Relaxed crystal structures

Hf3Ta2CP3 (P63/mcm), relaxed in r2SCAN:
{"group": "P6_3/mcm", "cell": {"a": 7.519, "c": 5.487}, "sites": [["Ta", "4d", "1/3", "2/3", 0], ["Hf", "6g", 0.2399, 0, 0.25], ["C", "2b", 0, 0, 0], ["P", "6g", 0.596, 0, 0.25]]}

Hf3Re2Si3C (P63/mcm), relaxed in r2SCAN:
{"group": "P6_3/mcm", "cell": {"a": 7.587, "c": 5.243}, "sites": [["Re", "4d", "1/3", "2/3", 0], ["Hf", "6g", 0.2383, 0, 0.25], ["C", "2b", 0, 0, 0], ["Si", "6g", 0.5895, 0, 0.25]]}

Hf5Ir3B (P63/mcm), relaxed in r2SCAN:
{"group": "P6_3/mcm", "cell": {"a": 7.985, "c": 5.627}, "sites": [["Hf", "4d", "1/3", "2/3", 0], ["Hf", "6g", 0.2402, 0, 0.25], ["B", "2b", 0, 0, 0], ["Ir", "6g", 0.5875, 0, 0.25]]}

Hf5Si3B (P63/mcm), relaxed in r2SCAN:
{"group": "P6_3/mcm", "cell": {"a": 7.929, "c": 5.522}, "sites": [["Hf", "4d", "1/3", "2/3", 0], ["Hf", "6g", 0.2445, 0, 0.25], ["B", "2b", 0, 0, 0], ["Si", "6g", 0.6017, 0, 0.25]]}
